Relaxed structures from a DFT study of MoH2Cp2 adsorbed on Si-terminated hexagonal MoSi2(10-11)

They can include metastable forms and reference structures, such as a clean host or a free molecule. Learned potentials proposed many of the starting structures, and made any amorphous part.

A slab (C10H12Mo31Si70), relaxed in rev-vdW-DF2 with the first 45 atoms held:
123
Lattice="13.8718 0 0 -5.2924 12.8226 0 0 0 25" pbc="T T F"
Si 7.802 1.327 6.018
Si 2.546 1.763 6
Si 3.97 3.891 6.018
Si -1.287 4.328 6
Si 0.137 6.456 6.018
Si 8.752 6.892 6
Si -3.696 9.02 6.018
Si 4.919 9.457 6
Si 6.343 11.585 6.018
Si 1.086 12.021 6
Si 11.927 1.24 6.596
Si 8.094 3.804 6.596
Si 4.261 6.369 6.596
Si 0.429 8.933 6.596
Si -3.404 11.498 6.596
Si 5.538 2.025 7.139
Mo 0.258 2.458 7.148
Si 1.705 4.59 7.139
Mo 10.297 5.023 7.148
Si -2.128 7.154 7.139
Mo 6.464 7.587 7.148
Si 7.911 9.719 7.139
Mo 2.631 10.152 7.148
Si 4.079 12.283 7.139
Mo -1.202 12.716 7.148
Mo 9.633 1.958 7.717
Mo 5.8 4.523 7.717
Mo 1.968 7.087 7.717
Mo -1.865 9.652 7.717
Mo 8.174 12.216 7.717
Mo 7.054 0.176 8.287
Si 1.803 0.589 8.296
Mo 3.221 2.74 8.287
Si 11.842 3.153 8.296
Mo -0.612 5.305 8.287
Si 8.009 5.718 8.296
Mo 9.427 7.869 8.287
Si 4.176 8.282 8.296
Mo 5.594 10.434 8.287
Si 0.343 10.847 8.296
Si 11.172 0.112 8.839
Si 7.34 2.676 8.839
Si 3.507 5.241 8.839
Si -0.326 7.805 8.839
Si -4.159 10.37 8.839
Si 4.689 0.879 9.422
Si 13.308 1.323 9.385
Si 0.869 3.44 9.422
Si 9.473 3.889 9.377
Si 10.885 6.015 9.425
Si 5.638 6.454 9.371
Si 7.056 8.567 9.424
Si 1.805 9.015 9.377
Si 3.22 11.131 9.425
Si -2.02 11.584 9.371
Si 8.805 0.773 10.08
Si 4.96 3.346 10.087
Si 1.132 5.915 10.082
Si -2.702 8.478 10.081
Si 7.348 11.034 10.068
Si -1.402 4.143 10.519
Mo 7.169 4.531 10.467
Mo 3.343 7.085 10.486
Mo -0.49 9.65 10.483
Mo -4.309 12.218 10.472
Si 2.411 1.554 10.587
Mo 11.03 1.948 10.581
Si 8.612 6.685 10.587
Si 4.771 9.239 10.585
Si 0.948 11.809 10.58
Mo 6.53 1.487 11.168
Mo 2.693 4.046 11.173
Mo -1.134 6.615 11.175
Mo 8.905 9.18 11.174
Mo 5.069 11.714 11.166
Mo 0.085 2.219 11.621
Mo 10.117 4.795 11.613
Mo 6.278 7.345 11.608
Mo 2.443 9.903 11.609
Mo -1.375 12.477 11.607
Si 12.582 0.097 11.792
Si 8.744 2.698 11.823
Si 4.881 5.276 11.839
Si 1.062 7.826 11.846
Si -2.75 10.387 11.828
Si 4.208 2.121 12.235
Si 0.38 4.697 12.233
Si 10.419 7.265 12.23
Si 6.569 9.804 12.211
Si 2.719 12.348 12.248
Si 1.7 0.367 12.806
Si 10.068 0.839 12.843
Si 11.844 3.217 12.751
Si 6.396 3.572 12.796
Si 7.851 5.529 12.8
Si 2.577 6.123 12.849
Si 4.041 8.076 12.828
Si -1.255 8.687 12.849
Si 0.208 10.64 12.824
Si 8.82 11.248 12.803
H 13.231 0.846 14.378
H 11.178 2.347 14.423
H 7.653 1.635 14.496
H 9.228 3.825 14.615
H 6.417 11.449 14.624
H 9.67 0.004 14.711
C 12.674 0.545 15.264
C 8.255 1.944 15.348
C 9.074 3.106 15.418
C 6.581 12.198 15.398
Mo 10.452 1.212 15.62
C 12.6 1.282 16.476
C 8.358 1.24 16.584
H -0.76 2.22 16.677
C 9.696 3.133 16.692
C 6.011 12.192 16.703
H 7.827 0.329 16.843
H 10.388 3.894 17.044
H 5.363 11.422 17.111
C 11.767 0.546 17.375
C 9.244 1.986 17.42
H 11.552 0.817 18.404
H 9.502 1.739 18.445

A slab (C10H12Mo31Si70), relaxed in rev-vdW-DF2 with the first 45 atoms held:
123
Lattice="13.8718 0 0 -5.2924 12.8226 0 0 0 25" pbc="T T F"
Si 7.802 1.327 6.018
Si 2.546 1.763 6
Si 3.97 3.891 6.018
Si -1.287 4.328 6
Si 0.137 6.456 6.018
Si 8.752 6.892 6
Si -3.696 9.02 6.018
Si 4.919 9.457 6
Si 6.343 11.585 6.018
Si 1.086 12.021 6
Si 11.927 1.24 6.596
Si 8.094 3.804 6.596
Si 4.261 6.369 6.596
Si 0.429 8.933 6.596
Si -3.404 11.498 6.596
Si 5.538 2.025 7.139
Mo 0.258 2.458 7.148
Si 1.705 4.59 7.139
Mo 10.297 5.023 7.148
Si -2.128 7.154 7.139
Mo 6.464 7.587 7.148
Si 7.911 9.719 7.139
Mo 2.631 10.152 7.148
Si 4.079 12.283 7.139
Mo -1.202 12.716 7.148
Mo 9.633 1.958 7.717
Mo 5.8 4.523 7.717
Mo 1.968 7.087 7.717
Mo -1.865 9.652 7.717
Mo 8.174 12.216 7.717
Mo 7.054 0.176 8.287
Si 1.803 0.589 8.296
Mo 3.221 2.74 8.287
Si 11.842 3.153 8.296
Mo -0.612 5.305 8.287
Si 8.009 5.718 8.296
Mo 9.427 7.869 8.287
Si 4.176 8.282 8.296
Mo 5.594 10.434 8.287
Si 0.343 10.847 8.296
Si 11.172 0.112 8.839
Si 7.34 2.676 8.839
Si 3.507 5.241 8.839
Si -0.326 7.805 8.839
Si -4.159 10.37 8.839
Si 4.679 0.889 9.424
Si 13.304 1.326 9.371
Si 0.851 3.44 9.424
Si 9.47 3.885 9.377
Si 10.884 6.001 9.423
Si 5.645 6.455 9.374
Si 7.061 8.572 9.425
Si 1.809 9.016 9.388
Si 3.246 11.132 9.421
Si -2.023 11.584 9.373
Si 8.8 0.786 10.08
Si 4.965 3.352 10.081
Si 1.142 5.915 10.066
Si -2.695 8.464 10.071
Si 7.337 11.038 10.086
Mo 11.009 1.957 10.487
Mo 7.177 4.521 10.485
Mo 3.355 7.09 10.479
Si 0.975 11.836 10.512
Mo -4.326 12.222 10.472
Si 2.407 1.557 10.585
Si -1.44 4.111 10.58
Si 8.61 6.678 10.579
Si 4.787 9.246 10.591
Mo -0.472 9.635 10.579
Mo 6.533 1.487 11.175
Mo 2.702 4.053 11.175
Mo -1.141 6.594 11.163
Mo 8.906 9.176 11.169
Mo 5.07 11.741 11.173
Mo 0.073 2.211 11.605
Mo 10.109 4.773 11.61
Mo 6.291 7.348 11.61
Mo 2.465 9.914 11.618
Mo -1.377 12.494 11.607
Si 12.553 0.137 11.841
Si 8.729 2.696 11.848
Si 4.912 5.264 11.833
Si 1.084 7.799 11.823
Si -2.757 10.392 11.791
Si 4.213 2.141 12.23
Si 0.373 4.662 12.181
Si 10.383 7.212 12.239
Si 6.583 9.815 12.236
Si 2.764 12.398 12.23
Si 0.378 10.932 12.724
Si 1.655 0.4 12.805
Si 10.249 0.992 12.849
Si 11.711 2.948 12.828
Si 6.408 3.558 12.847
Si 7.871 5.51 12.825
Si 2.597 6.134 12.819
Si 4.064 8.067 12.819
Si 8.782 11.26 12.81
Si -1.448 8.554 12.855
H -0.257 6.286 14.033
H -2.154 11.225 14.28
H -0.08 9.347 14.559
H -2.538 7.983 14.746
C -0.29 6.647 15.059
H 1.652 7.759 15.273
H 9.746 9.697 15.313
C -2.153 10.75 15.259
Mo -1.247 8.644 15.627
C 0.721 7.418 15.722
H -2.217 5.76 15.785
C -3.193 9.951 15.811
C -1.334 6.358 15.993
H -0.193 11.449 16.095
C -1.105 10.873 16.226
C 0.281 7.63 17.053
C -2.788 9.555 17.113
C -0.983 6.978 17.221
C -1.505 10.136 17.374
H 0.81 8.196 17.816
H -3.358 8.927 17.793
H -1.574 6.967 18.134
H -0.936 10.026 18.294

A slab (C10H12Mo31Si70), relaxed in rev-vdW-DF2 with the first 45 atoms held:
123
Lattice="13.8718 0 0 -5.2924 12.8226 0 0 0 25" pbc="T T F"
Si 7.802 1.327 6.018
Si 2.546 1.763 6
Si 3.97 3.891 6.018
Si -1.287 4.328 6
Si 0.137 6.456 6.018
Si 8.752 6.892 6
Si -3.696 9.02 6.018
Si 4.919 9.457 6
Si 6.343 11.585 6.018
Si 1.086 12.021 6
Si 11.927 1.24 6.596
Si 8.094 3.804 6.596
Si 4.261 6.369 6.596
Si 0.429 8.933 6.596
Si -3.404 11.498 6.596
Si 5.538 2.025 7.139
Mo 0.258 2.458 7.148
Si 1.705 4.59 7.139
Mo 10.297 5.023 7.148
Si -2.128 7.154 7.139
Mo 6.464 7.587 7.148
Si 7.911 9.719 7.139
Mo 2.631 10.152 7.148
Si 4.079 12.283 7.139
Mo -1.202 12.716 7.148
Mo 9.633 1.958 7.717
Mo 5.8 4.523 7.717
Mo 1.968 7.087 7.717
Mo -1.865 9.652 7.717
Mo 8.174 12.216 7.717
Mo 7.054 0.176 8.287
Si 1.803 0.589 8.296
Mo 3.221 2.74 8.287
Si 11.842 3.153 8.296
Mo -0.612 5.305 8.287
Si 8.009 5.718 8.296
Mo 9.427 7.869 8.287
Si 4.176 8.282 8.296
Mo 5.594 10.434 8.287
Si 0.343 10.847 8.296
Si 11.172 0.112 8.839
Si 7.34 2.676 8.839
Si 3.507 5.241 8.839
Si -0.326 7.805 8.839
Si -4.159 10.37 8.839
Si 4.684 0.875 9.424
Si 13.303 1.321 9.378
Si 0.844 3.437 9.422
Si 9.477 3.89 9.375
Si 10.894 6.007 9.425
Si 5.642 6.451 9.388
Si 7.081 8.567 9.421
Si 1.81 9.02 9.372
Si 3.22 11.148 9.423
Si -2.027 11.584 9.372
Si 8.798 0.788 10.081
Si 4.975 3.352 10.065
Si 1.139 5.901 10.07
Si -2.702 8.474 10.086
Si 7.341 11.044 10.08
Mo 11.01 1.957 10.485
Mo 7.186 4.525 10.482
Si 4.809 9.273 10.509
Mo -0.492 9.657 10.474
Mo -4.321 12.215 10.487
Si 2.392 1.547 10.58
Si -1.429 4.114 10.579
Si 8.62 6.682 10.592
Mo 3.361 7.07 10.578
Si 0.947 11.816 10.585
Mo 6.535 1.489 11.175
Mo 2.691 4.031 11.158
Mo -1.132 6.611 11.168
Mo 8.904 9.177 11.174
Mo 5.074 11.745 11.175
Mo 0.07 2.209 11.61
Mo 10.123 4.784 11.611
Mo 6.297 7.349 11.618
Mo 2.458 9.931 11.604
Mo -1.386 12.467 11.606
Si 12.563 0.132 11.848
Si 8.743 2.701 11.834
Si 4.914 5.234 11.829
Si 1.076 7.83 11.791
Si -2.775 10.392 11.842
Si 4.212 2.096 12.173
Si 0.346 4.649 12.235
Si 10.419 7.251 12.236
Si 6.599 9.836 12.23
Si 2.754 12.4 12.23
Si 4.216 8.377 12.714
Si 1.672 0.384 12.828
Si 10.241 0.995 12.847
Si 11.704 2.946 12.826
Si 6.425 3.572 12.828
Si 7.896 5.505 12.82
Si -1.251 8.69 12.817
Si 0.201 10.655 12.808
Si 8.792 11.25 12.849
Si 2.386 5.992 12.857
H 3.37 3.624 13.989
H 1.758 8.633 14.277
H 3.799 6.56 14.606
H 1.177 5.527 14.729
C 3.297 3.94 15.03
C 1.797 8.176 15.264
H 5.326 4.814 15.436
H -0.255 7.313 15.495
H 1.239 3.237 15.568
Mo 2.532 6.008 15.631
C 4.332 4.565 15.8
C 2.162 3.725 15.871
C 0.733 7.487 15.915
H 3.864 8.723 15.942
C 2.918 8.232 16.153
C 3.818 4.764 17.107
C 2.481 4.25 17.151
C 1.197 7.097 17.199
C 2.542 7.565 17.349
H 4.347 5.227 17.936
H 0.625 6.548 17.942
H 1.826 4.26 18.018
H 3.165 7.433 18.23

A slab (C10H12Mo31Si70), relaxed in rev-vdW-DF2 with the first 45 atoms held:
123
Lattice="13.8718 0 0 -5.2924 12.8226 0 0 0 25" pbc="T T F"
Si 7.802 1.327 6.018
Si 2.546 1.763 6
Si 3.97 3.891 6.018
Si -1.287 4.328 6
Si 0.137 6.456 6.018
Si 8.752 6.892 6
Si -3.696 9.02 6.018
Si 4.919 9.457 6
Si 6.343 11.585 6.018
Si 1.086 12.021 6
Si 11.927 1.24 6.596
Si 8.094 3.804 6.596
Si 4.261 6.369 6.596
Si 0.429 8.933 6.596
Si -3.404 11.498 6.596
Si 5.538 2.025 7.139
Mo 0.258 2.458 7.148
Si 1.705 4.59 7.139
Mo 10.297 5.023 7.148
Si -2.128 7.154 7.139
Mo 6.464 7.587 7.148
Si 7.911 9.719 7.139
Mo 2.631 10.152 7.148
Si 4.079 12.283 7.139
Mo -1.202 12.716 7.148
Mo 9.633 1.958 7.717
Mo 5.8 4.523 7.717
Mo 1.968 7.087 7.717
Mo -1.865 9.652 7.717
Mo 8.174 12.216 7.717
Mo 7.054 0.176 8.287
Si 1.803 0.589 8.296
Mo 3.221 2.74 8.287
Si 11.842 3.153 8.296
Mo -0.612 5.305 8.287
Si 8.009 5.718 8.296
Mo 9.427 7.869 8.287
Si 4.176 8.282 8.296
Mo 5.594 10.434 8.287
Si 0.343 10.847 8.296
Si 11.172 0.112 8.839
Si 7.34 2.676 8.839
Si 3.507 5.241 8.839
Si -0.326 7.805 8.839
Si -4.159 10.37 8.839
Si 4.686 0.872 9.428
Si 13.306 1.325 9.373
Si 0.849 3.441 9.428
Si 9.473 3.889 9.375
Si 10.889 6.004 9.429
Si 5.64 6.455 9.373
Si 7.055 8.57 9.427
Si 1.807 9.018 9.37
Si 3.222 11.136 9.434
Si -2.023 11.583 9.378
Si 8.798 0.78 10.086
Si 4.966 3.345 10.083
Si 1.128 5.906 10.086
Si -2.705 8.472 10.087
Si 7.33 11.039 10.089
Mo 11.015 1.96 10.473
Mo 7.179 4.525 10.477
Mo 3.343 7.079 10.478
Mo -0.492 9.654 10.481
Mo -4.325 12.215 10.482
Si 2.399 1.544 10.587
Si -1.429 4.114 10.593
Si 8.609 6.677 10.592
Si 4.772 9.245 10.591
Si 0.958 11.804 10.616
Mo 6.529 1.484 11.168
Mo 2.697 4.042 11.17
Mo -1.136 6.609 11.173
Mo 8.899 9.175 11.176
Mo 5.064 11.749 11.198
Mo 0.072 2.214 11.612
Mo 10.11 4.774 11.613
Mo 6.278 7.341 11.609
Mo 2.44 9.892 11.593
Mo -1.387 12.466 11.617
Si 12.563 0.137 11.835
Si 8.731 2.684 11.847
Si 4.885 5.27 11.84
Si 1.062 7.821 11.835
Si -2.771 10.386 11.844
Si 4.19 2.119 12.213
Si 0.371 4.68 12.237
Si 10.409 7.242 12.236
Si 6.578 9.803 12.233
Si 2.736 12.355 12.346
Si 1.664 0.385 12.829
Si 10.26 1.004 12.826
Si 11.702 2.949 12.83
Si 6.407 3.573 12.807
Si 7.871 5.519 12.829
Si 2.571 6.114 12.835
Si 4.04 8.057 12.819
Si -1.256 8.68 12.835
Si 0.226 10.605 12.831
Si 8.793 11.244 12.836
H 4.48 10.755 14.084
H 2.501 12.348 14.071
H 5.838 0.956 14.278
C 4.294 10.897 15.148
C 6.167 0.878 15.313
H 9.169 0.889 15.349
H 7.5 2.66 15.532
H 2.565 9.513 15.517
H 5.874 12.379 15.701
C 3.244 10.274 15.892
Mo 2.802 12.505 15.868
C 7.065 1.764 15.967
H -0.16 11.833 15.977
C 5.026 11.768 15.999
C 0.529 12.643 16.198
C 3.333 10.795 17.227
C 7.303 1.264 17.285
C 4.429 11.726 17.288
C 6.523 0.062 17.427
H 7.909 1.74 18.048
H 2.706 10.501 18.063
H 4.758 12.28 18.163
H 1.15 12.289 18.331
